Relaxed point defects in RuGaCl5 (C2/c)

Each is one defect in a periodic cell, named by the atoms that it adds and removes. Nearby atoms may have rearranged, and its site needn't be the most stable one. Unless it was free, the lattice is the bulk crystal's, which may come from another functional.

One Cl vacancy (Cl39Ga8Ru8, charge +1), loosely relaxed in r2SCAN:
55
Lattice="0 -11.0573 0 -6.9579 -5.5287 8.1192 -7.532 -5.5287 -8.1488" pbc="T T T"
Cl -6.755 -12.951 -6.964
Ga -8.364 -14.251 -6.124
Cl -9.974 -12.955 -5.278
Cl -6.363 -7.557 -5.263
Cl -4.125 -10.118 -4.455
Cl -7.759 -15.598 -4.45
Ru -5.61 -5.559 -4.087
Ru -9.286 -11.068 -3.956
Cl -10.647 -17.533 -3.711
Cl -3.451 -6.537 -3.72
Cl -7.115 -12.019 -3.645
Cl -4.828 -14.656 -2.953
Cl -8.48 -9.098 -2.921
Ga -2.812 -7.89 -2.061
Cl -6.444 -6.541 -2.056
Ga -6.399 -13.414 -2.025
Cl -2.764 -12.069 -2.037
Cl -10.089 -12.049 -2.019
Ga -10.051 -7.811 -2.025
Cl -8.017 -14.631 -1.148
Cl -11.652 -9.071 -1.145
Cl -4.378 -9.133 -1.132
Cl -9.421 -17.55 -0.352
Cl -5.75 -12.067 -0.368
Cl -13.043 -11.999 -0.404
Cl -2.086 -6.495 -0.447
Ru -3.591 -11.09 0.002
Ru -10.872 -11.042 -0.032
Ru -7.246 -5.539 -0.011
Cl -12.27 -15.572 0.299
Cl -8.696 -10.084 0.339
Cl -1.437 -10.076 0.359
Cl -5.074 -4.585 0.363
Cl -10.071 -12.99 1.131
Cl -6.475 -7.507 1.124
Cl -2.831 -13.086 1.177
Cl -8.074 -15.603 2.018
Ga -11.639 -14.258 2.013
Ga -4.515 -14.257 2.016
Cl -11.719 -10.087 2.017
Cl -4.436 -10.089 2.02
Ga -8.077 -8.735 2.011
Cl -6.084 -12.991 2.901
Cl -9.678 -7.509 2.906
Cl -7.458 -10.087 3.684
Cl -3.889 -4.519 3.727
Ru -8.91 -16.597 4.041
Ru -5.283 -11.043 4.065
Cl -6.737 -6.493 4.384
Cl -8.145 -14.63 5.182
Cl -4.503 -9.072 5.176
Cl -6.071 -12.049 6.051
Ga -6.097 -7.808 6.058
Cl -7.674 -9.095 6.945
Ru -6.877 -11.065 7.987

One Cl vacancy (Cl39Ga8Ru8, charge -1), loosely relaxed in r2SCAN:
55
Lattice="0 -11.0573 0 -6.9579 -5.5287 8.1192 -7.532 -5.5287 -8.1488" pbc="T T T"
Ru -7.622 -11.339 -7.98
Ga -8.005 -13.419 -6.629
Cl -8.435 -10.124 -6.095
Cl -6.395 -7.449 -5.278
Cl -9.843 -13.025 -5.221
Cl -7.461 -15.242 -4.735
Cl -4.095 -10.08 -4.369
Ru -9.24 -11.053 -4.07
Ru -5.559 -5.478 -4.146
Cl -10.676 -17.549 -3.714
Cl -7.016 -11.892 -3.685
Cl -3.466 -6.659 -3.718
Cl -8.49 -9.067 -2.913
Cl -4.762 -3.59 -2.934
Ga -6.43 -13.42 -2.162
Cl -10.079 -12.076 -2.069
Cl -6.519 -6.453 -2.136
Cl -2.736 -12.022 -1.993
Ga -2.804 -7.944 -1.98
Ga -10.087 -7.831 -2.031
Cl -8.03 -14.626 -1.217
Cl -4.48 -9.129 -1.16
Cl -11.629 -9.109 -1.087
Cl -2.31 -6.352 -0.498
Cl -9.443 -17.541 -0.37
Cl -5.751 -12.172 -0.389
Cl -13.024 -12.029 -0.373
Ru -7.273 -16.577 -0.041
Ru -10.84 -11.105 -0.015
Ru -3.657 -11.028 0.009
Cl -1.573 -9.8 0.331
Cl -8.645 -10.181 0.359
Cl -5.093 -4.574 0.361
Cl -12.382 -16.004 0.637
Cl -10.192 -13.157 1.055
Cl -6.523 -7.503 1.096
Cl -2.848 -12.967 1.179
Cl -8.072 -15.615 2.016
Ga -11.795 -14.342 2.044
Ga -4.458 -14.247 2.005
Cl -11.505 -10.078 2.03
Cl -4.585 -10.083 2.048
Ga -8.073 -8.795 2.029
Cl -6.078 -13.046 2.934
Cl -9.645 -7.506 2.926
Cl -3.868 -4.559 3.686
Cl -7.494 -10.113 3.756
Ru -8.884 -16.594 4.064
Ru -5.328 -11.096 4.105
Cl -6.726 -6.535 4.431
Cl -8.133 -14.617 5.168
Cl -4.523 -9.15 5.267
Ga -6.115 -7.872 6.119
Cl -6.1 -12.167 6.185
Cl -7.609 -9.152 7.085

One Ga vacancy (Cl40Ga7Ru8, charge -3), loosely relaxed in r2SCAN:
55
Lattice="0 -11.0573 0 -6.9579 -5.5287 8.1192 -7.532 -5.5287 -8.1488" pbc="T T T"
Cl -6.762 -12.87 -7.012
Cl -8.358 -10.014 -6.111
Cl -9.96 -12.874 -5.218
Cl -6.277 -7.426 -5.2
Cl -7.217 -15.21 -4.329
Ru -9.273 -10.963 -4.092
Ru -5.366 -5.59 -3.945
Cl -10.679 -17.43 -3.763
Cl -3.432 -6.98 -3.563
Cl -7.091 -11.805 -3.524
Cl -8.507 -8.947 -2.933
Cl -4.563 -3.757 -2.722
Ga -6.578 -13.773 -2.569
Cl -2.765 -12.065 -2.068
Cl -10.2 -11.994 -2.112
Ga -10.146 -7.765 -2.079
Cl -6.443 -6.534 -2.023
Ga -2.624 -8.242 -1.51
Cl -4.636 -9.287 -1.355
Cl -8.081 -14.668 -1.135
Cl -11.624 -9.049 -1.041
Cl -5.766 -12.509 -0.512
Cl -2.107 -6.279 -0.547
Cl -9.478 -17.524 -0.372
Cl -13.01 -11.898 -0.347
Ru -3.827 -11.122 -0.136
Ru -7.288 -16.618 0.001
Ru -14.414 -16.49 -0.019
Ru -10.799 -11.047 0.003
Cl -1.972 -9.688 0.241
Cl -12.309 -15.416 0.324
Cl -8.59 -10.16 0.281
Cl -5.077 -4.767 0.475
Cl -10.022 -13.033 1.102
Cl -2.916 -12.958 1.115
Cl -6.525 -7.524 1.137
Ga -4.538 -14.225 1.923
Cl -4.809 -10.147 1.863
Cl -8.074 -15.604 2.02
Ga -8.08 -8.845 2.012
Ga -11.614 -14.222 2.105
Cl -11.326 -10.15 2.182
Cl -6.129 -13.038 2.931
Cl -9.628 -7.523 2.898
Cl -11.078 -15.819 3.559
Cl -7.563 -10.16 3.743
Cl -3.842 -4.362 3.704
Ru -8.866 -16.615 4.035
Ru -5.356 -11.05 4.03
Cl -6.68 -6.469 4.408
Cl -4.531 -9.05 5.072
Cl -8.076 -14.665 5.171
Cl -5.968 -11.994 6.14
Ga -6.005 -7.764 6.115
Cl -7.645 -8.949 6.964

One Ru vacancy (Cl40Ga8Ru7, charge -2), loosely relaxed in r2SCAN:
55
Lattice="0 -11.0573 0 -6.9579 -5.5287 8.1192 -7.532 -5.5287 -8.1488" pbc="T T T"
Cl -6.819 -12.949 -6.875
Ga -8.403 -14.153 -6.142
Cl -9.201 -9.931 -5.996
Cl -10.069 -13.022 -5.182
Cl -6.289 -7.538 -5.195
Cl -7.772 -15.536 -4.465
Ru -5.624 -5.507 -4.068
Cl -10.368 -17.471 -4.025
Ru -9.491 -11.021 -3.909
Cl -7.196 -11.835 -3.68
Cl -3.465 -6.454 -3.687
Cl -4.92 -14.56 -2.964
Cl -8.851 -9.025 -2.777
Ga -10.576 -18.676 -2.06
Ga -6.536 -13.302 -2.115
Cl -2.835 -12.045 -2.116
Cl -6.497 -6.511 -2.073
Ga -2.89 -7.85 -2.034
Cl -9.969 -12.132 -1.879
Cl -4.544 -9.116 -1.322
Cl -8.022 -14.621 -1.13
Cl -11.73 -9.229 -0.939
Cl -2.134 -6.608 -0.478
Cl -9.509 -17.488 -0.407
Cl -12.98 -12.127 -0.364
Cl -5.813 -12.03 -0.432
Ru -3.664 -11 -0.133
Ru -7.244 -5.531 -0.016
Ru -10.825 -11.12 0.102
Cl -1.508 -9.994 0.332
Cl -12.357 -15.512 0.447
Cl -8.674 -10.09 0.401
Cl -4.978 -4.633 0.373
Cl -2.756 -12.891 0.906
Cl -6.465 -7.499 1.097
Cl -9.944 -13.005 1.29
Cl -4.517 -9.989 1.849
Cl -7.99 -15.609 2.04
Ga -11.599 -14.269 2.001
Ga -3.911 -3.444 2.026
Cl -11.655 -10.073 2.083
Ga -7.951 -8.818 2.082
Cl -5.635 -13.094 2.745
Cl -9.568 -7.56 2.931
Cl -7.287 -10.283 3.646
Cl -11.023 -15.664 3.654
Ru -4.994 -11.102 3.881
Ru -8.864 -16.613 4.035
Cl -4.115 -4.648 3.992
Cl -6.715 -6.581 4.432
Cl -8.201 -14.582 5.162
Cl -4.42 -9.098 5.152
Cl -5.288 -12.19 5.967
Ga -6.087 -7.965 6.109
Cl -7.673 -9.167 6.841

One interstitial Cl atom (Cl41Ga8Ru8, charge -1), loosely relaxed in r2SCAN:
57
Lattice="0 -11.0573 0 -6.9579 -5.5287 8.1192 -7.532 -5.5287 -8.1488" pbc="T T T"
Cl -6.893 -13.07 -7.07
Cl -8.55 -10.152 -6.241
Ga -8.424 -14.35 -6.101
Cl -6.459 -7.468 -5.286
Cl -9.984 -13.08 -5.171
Cl -7.867 -15.64 -4.356
Cl -4.198 -10.119 -4.432
Ru -9.223 -11.066 -4.137
Ru -5.682 -5.519 -4.088
Cl -7.012 -11.969 -3.805
Cl -10.725 -17.814 -3.622
Cl -8.493 -8.932 -3.464
Cl -4.832 -14.581 -3.06
Cl -11.926 -14.654 -2.808
Ga -6.349 -13.269 -2.103
Cl -2.86 -12.05 -2.115
Ga -2.934 -7.822 -2.101
Cl -6.317 -6.419 -1.96
Cl -9.768 -11.927 -1.922
Ga -9.617 -7.942 -1.786
Cl -7.925 -14.482 -1.152
Cl -4.438 -9.101 -1.12
Cl -11.362 -9.064 -0.977
Cl -13.028 -12.043 -0.577
Cl -7.846 -8.982 -0.552
Cl -9.377 -17.153 -0.516
Cl -5.764 -11.958 -0.394
Cl -2.312 -6.496 -0.431
Ru -0.122 -5.587 -0.071
Ru -7.155 -16.405 0.049
Ru -3.58 -11.059 -0.023
Ru -10.894 -11.154 0.109
Cl -1.413 -10.131 0.32
Cl -12.484 -15.756 0.378
Cl -5.013 -4.332 0.36
Cl -10.319 -13.305 0.975
Cl -2.77 -12.987 1.142
Cl -6.291 -7.142 1.403
Cl -9.06 -10.687 1.567
Ga -7.921 -8.698 1.747
Cl -12.12 -10.162 1.91
Ga -11.908 -14.375 2.024
Cl -8.048 -15.446 2.051
Ga -4.358 -14.173 2.147
Cl -4.255 -10.08 2.077
Cl -9.56 -7.471 2.739
Cl -6.006 -12.898 2.898
Cl -7.092 -9.674 3.748
Cl -3.893 -4.668 3.686
Ru -8.937 -16.554 3.989
Ru -5.167 -11.022 4.116
Cl -10.469 -12.036 4.31
Cl -6.763 -6.293 4.515
Cl -8.261 -14.579 5.179
Ga -6.163 -7.919 5.931
Cl -6.192 -12.059 6.032
Cl -7.763 -9.093 6.941

One interstitial Ga atom (Cl40Ga9Ru8, charge +1), loosely relaxed in r2SCAN:
57
Lattice="0 -11.0573 0 -6.9579 -5.5287 8.1192 -7.532 -5.5287 -8.1488" pbc="T T T"
Cl -6.77 -12.986 -7.014
Ga -8.343 -14.24 -6.109
Cl -8.393 -10.091 -6.118
Cl -9.949 -13.024 -5.207
Cl -6.538 -7.429 -5.215
Cl -7.732 -15.52 -4.378
Cl -4.2 -10.065 -4.422
Ru -9.161 -11.079 -4.054
Ru -5.612 -5.525 -4.091
Cl -6.969 -11.999 -3.713
Cl -10.542 -17.438 -3.645
Cl -4.74 -3.609 -2.954
Cl -8.404 -9.104 -2.904
Ga -6.327 -13.396 -2.122
Cl -2.772 -12.025 -2.062
Ga -2.831 -7.845 -2.064
Cl -10.004 -12.035 -2.019
Ga -9.973 -7.814 -2.034
Cl -6.376 -6.504 -2.033
Cl -11.632 -9.011 -1.192
Cl -7.939 -14.58 -1.135
Cl -4.391 -9.108 -1.142
Cl -13.161 -11.916 -0.495
Cl -9.361 -17.522 -0.354
Cl -5.668 -12.051 -0.414
Cl -2.22 -6.51 -0.395
Ru -10.984 -11.01 -0.061
Ru -3.543 -11.041 -0.004
Ru -7.195 -5.507 -0.01
Ru -0.055 -5.535 -0.03
Cl -12.433 -15.623 0.31
Cl -5.002 -4.53 0.344
Cl -8.808 -10.013 0.358
Cl -1.406 -10.038 0.355
Cl -10.471 -13.09 1.02
Cl -2.696 -12.974 1.142
Cl -6.451 -7.497 1.11
Ga -7.808 -12.724 1.438
Cl -8.078 -15.558 2.003
Cl -4.376 -10.083 2.041
Cl -11.83 -10.05 1.974
Ga -8.061 -8.689 2.036
Ga -4.164 -3.303 2.006
Ga -12.008 -14.337 2.069
Cl -9.687 -7.482 2.904
Cl -5.72 -13.174 3.141
Cl -7.421 -10.209 3.573
Cl -3.756 -4.635 3.731
Ru -8.947 -16.554 4.029
Ru -5.204 -11.04 4.09
Cl -10.418 -12.091 4.326
Cl -6.818 -6.534 4.343
Cl -8.167 -14.595 5.167
Cl -4.555 -9.016 5.182
Cl -6.131 -12.029 6.082
Ga -6.2 -7.837 6.066
Cl -7.786 -9.126 6.899

One interstitial Ru atom (Cl40Ga8Ru9, charge +2), loosely relaxed in r2SCAN:
57
Lattice="0 -11.0573 0 -6.9579 -5.5287 8.1192 -7.532 -5.5287 -8.1488" pbc="T T T"
Cl -6.748 -13.021 -7.018
Ga -8.368 -14.227 -6.152
Cl -8.46 -10.058 -6.168
Cl -6.302 -7.453 -5.312
Cl -9.99 -13.052 -5.235
Cl -7.681 -15.542 -4.467
Cl -4.121 -10.01 -4.409
Ru -9.195 -11.055 -4.109
Ru -5.553 -5.531 -4.095
Cl -7.028 -11.977 -3.787
Cl -10.65 -17.472 -3.717
Cl -3.434 -6.537 -3.659
Cl -8.41 -9.078 -3.014
Cl -4.864 -14.638 -2.915
Ga -6.674 -13.557 -2.279
Ga -9.986 -7.824 -2.101
Cl -6.486 -6.518 -2.092
Cl -9.881 -12.052 -2.047
Cl -2.816 -12.01 -1.994
Ga -2.823 -7.877 -1.983
Cl -8.148 -14.726 -1.155
Cl -11.533 -9.097 -1.167
Cl -4.474 -9.103 -1.149
Cl -5.897 -12.216 -0.484
Cl -12.926 -11.95 -0.441
Cl -9.392 -17.644 -0.328
Cl -2.148 -6.519 -0.347
Ru -14.472 -16.575 -0.032
Ru -3.748 -11.089 -0.025
Ru -10.698 -11.036 -0.027
Ru -7.268 -5.561 -0.012
Cl -12.299 -15.535 0.32
Cl -5.074 -4.611 0.294
Cl -1.585 -10.104 0.425
Cl -8.557 -10.042 0.38
Cl -2.883 -13.007 1.131
Cl -9.934 -12.99 1.151
Cl -6.46 -7.469 1.162
Ru -7.056 -11.519 1.518
Cl -5.017 -10.325 1.857
Ga -4.348 -14.42 1.961
Ga -11.624 -14.222 1.998
Cl -11.54 -10.076 2.028
Cl -8.062 -15.625 2.056
Ga -8.132 -8.518 2.135
Cl -9.797 -18.47 2.998
Cl -6.021 -13.156 2.972
Cl -7.641 -10.373 3.561
Cl -3.842 -4.59 3.731
Ru -8.958 -16.562 4.101
Ru -5.329 -11.096 4.127
Cl -6.855 -6.633 4.4
Cl -4.561 -9.071 5.118
Cl -8.151 -14.621 5.266
Ga -6.088 -7.837 6.148
Cl -6.031 -12.059 6.159
Cl -7.707 -9.118 6.922

Ga in place of one Ru atom (Cl40Ga9Ru7, charge +1), loosely relaxed in r2SCAN:
56
Lattice="0 -11.0573 0 -6.9579 -5.5287 8.1192 -7.532 -5.5287 -8.1488" pbc="T T T"
Cl -6.783 -13.095 -6.987
Cl -8.393 -10.122 -6.205
Ga -8.411 -14.337 -6.094
Cl -9.99 -13.043 -5.251
Cl -6.304 -7.512 -5.258
Cl -7.763 -15.654 -4.434
Cl -4.099 -10.079 -4.423
Ru -9.193 -11.08 -4.128
Ru -5.582 -5.538 -4.091
Cl -10.651 -17.555 -3.71
Cl -7.034 -12.055 -3.723
Cl -8.416 -9.107 -2.991
Cl -4.818 -14.634 -2.944
Cl -10.024 -12.003 -2.083
Ga -9.998 -7.865 -2.064
Ga -2.906 -7.905 -2.068
Cl -6.406 -6.523 -2.052
Ga -6.415 -13.404 -2.039
Cl -2.814 -12.046 -2.039
Cl -8.029 -14.637 -1.172
Cl -11.628 -9.084 -1.192
Cl -4.465 -9.147 -1.14
Cl -9.397 -17.581 -0.388
Cl -5.809 -12.071 -0.352
Cl -12.999 -12.017 -0.386
Cl -2.255 -6.534 -0.414
Ga -14.482 -16.584 -0.032
Ru -3.651 -11.09 0.002
Ru -10.835 -11.03 -0.033
Ru -7.245 -5.531 -0.016
Cl -8.678 -10.048 0.322
Cl -12.231 -15.584 0.381
Cl -1.487 -10.1 0.354
Cl -5.091 -4.538 0.356
Cl -10.024 -12.973 1.108
Cl -6.46 -7.481 1.141
Cl -2.858 -13.035 1.16
Cl -8.084 -15.595 2.02
Ga -4.49 -14.253 2.03
Ga -11.58 -14.213 2.041
Cl -11.673 -10.071 2.008
Ga -8.073 -8.714 2.008
Cl -4.464 -10.114 2.051
Cl -9.673 -7.487 2.912
Cl -6.072 -13.012 2.958
Cl -7.452 -10.064 3.691
Cl -3.834 -4.564 3.675
Ru -8.906 -16.585 4.057
Ru -5.293 -11.04 4.095
Cl -10.391 -12.048 4.389
Cl -6.722 -6.46 4.401
Cl -8.186 -14.608 5.224
Cl -4.497 -9.075 5.217
Ga -6.075 -7.778 6.06
Cl -6.094 -11.998 6.172
Cl -7.702 -9.02 6.953

Ga in place of one Ru atom (Cl40Ga9Ru7, charge -1), loosely relaxed in r2SCAN:
56
Lattice="0 -11.0573 0 -6.9579 -5.5287 8.1192 -7.532 -5.5287 -8.1488" pbc="T T T"
Ga -7.534 -11.056 -8.145
Cl -6.752 -13.315 -6.762
Ga -8.508 -14.339 -6.056
Cl -9.153 -9.928 -6.007
Cl -10.067 -13.026 -5.168
Cl -6.213 -7.556 -5.233
Cl -7.814 -15.682 -4.411
Ru -5.604 -5.528 -4.068
Cl -10.446 -17.515 -4.008
Ru -9.434 -11.029 -3.922
Cl -7.165 -11.878 -3.694
Cl -3.458 -6.45 -3.648
Cl -4.94 -14.576 -2.963
Cl -8.76 -9.033 -2.818
Cl -2.953 -12.033 -2.156
Ga -10.471 -18.73 -2.064
Ga -6.56 -13.337 -2.1
Ga -3.065 -7.951 -2.053
Cl -6.462 -6.524 -2.062
Cl -9.946 -12.108 -1.888
Cl -4.701 -9.234 -1.369
Cl -8.068 -14.655 -1.155
Cl -11.688 -9.213 -0.954
Cl -9.464 -17.548 -0.399
Cl -12.902 -12.074 -0.353
Cl -5.879 -12.095 -0.388
Cl -2.521 -6.75 -0.344
Ru -3.737 -11.042 -0.134
Ru -7.243 -5.53 -0.017
Ru -10.751 -11.08 0.1
Cl -11.966 -15.369 0.314
Cl -1.589 -10.046 0.322
Cl -8.611 -10.023 0.357
Cl -5.023 -4.569 0.367
Cl -2.802 -12.908 0.921
Cl -6.42 -7.464 1.123
Cl -9.785 -12.885 1.337
Cl -4.543 -10.01 1.852
Cl -8.024 -15.596 2.029
Ga -11.422 -14.166 2.022
Ga -4.02 -3.386 2.034
Cl -11.532 -10.085 2.123
Ga -7.927 -8.784 2.069
Cl -5.731 -13.086 2.787
Cl -9.545 -7.542 2.931
Cl -11.028 -15.667 3.617
Cl -7.323 -10.244 3.662
Ru -5.052 -11.09 3.886
Ru -8.882 -16.59 4.035
Cl -4.041 -4.605 3.975
Cl -6.672 -6.436 4.379
Cl -4.419 -9.093 5.134
Cl -8.274 -14.563 5.203
Cl -5.329 -12.189 5.973
Ga -5.976 -7.78 6.023
Cl -7.734 -8.805 6.723

Ru in place of one Ga atom (Cl40Ga7Ru9, charge -1), loosely relaxed in r2SCAN:
56
Lattice="0 -11.0573 0 -6.9579 -5.5287 8.1192 -7.532 -5.5287 -8.1488" pbc="T T T"
Ru -7.55 -11.084 -8.109
Cl -6.981 -13.113 -7.104
Cl -8.442 -10.018 -6.133
Ru -8.523 -14.03 -5.673
Cl -6.231 -7.58 -5.202
Cl -7.443 -15.701 -4.491
Ru -9.451 -10.973 -4.169
Ru -5.403 -5.627 -4.06
Cl -7.504 -12.462 -4.029
Cl -10.661 -17.48 -3.705
Cl -8.455 -9.12 -2.924
Cl -4.702 -3.665 -2.923
Ga -6.45 -13.535 -2.238
Cl -10.255 -11.998 -2.15
Ga -10.044 -7.838 -2.081
Cl -2.639 -12.014 -1.962
Ga -2.586 -7.915 -1.983
Cl -6.322 -6.568 -2.026
Cl -8.022 -14.676 -1.171
Cl -4.297 -9.046 -1.157
Cl -11.61 -9.032 -1.056
Cl -5.807 -11.992 -0.724
Cl -2.192 -6.332 -0.491
Cl -9.371 -17.601 -0.379
Cl -13.047 -11.952 -0.333
Ru -10.853 -11.06 -0.016
Ru -3.619 -10.995 0.008
Ru -7.225 -5.56 -0.016
Cl -8.641 -10.157 0.33
Cl -12.294 -15.723 0.427
Cl -5.08 -4.551 0.375
Cl -1.595 -9.959 0.671
Cl -10.078 -13.091 1.02
Cl -6.468 -7.512 1.126
Cl -2.915 -12.968 1.157
Cl -8.06 -15.625 2.021
Ga -11.598 -14.348 2.038
Ga -4.575 -14.15 1.977
Cl -4.627 -10.052 1.987
Ga -8.075 -8.77 1.995
Cl -11.478 -10.123 2.085
Cl -2.852 -7.134 2.65
Cl -6.196 -12.903 2.806
Cl -9.634 -7.489 2.918
Cl -11.003 -15.7 3.723
Cl -7.488 -10.036 3.743
Cl -3.955 -4.252 3.777
Ru -8.813 -16.618 4.085
Ru -5.344 -11.033 4.062
Cl -10.18 -12.274 4.347
Cl -6.641 -6.529 4.394
Cl -4.492 -9.121 5.229
Cl -7.957 -14.739 5.31
Cl -6.119 -12.04 6.105
Ga -6.03 -7.798 6.131
Cl -7.633 -9.024 7.006
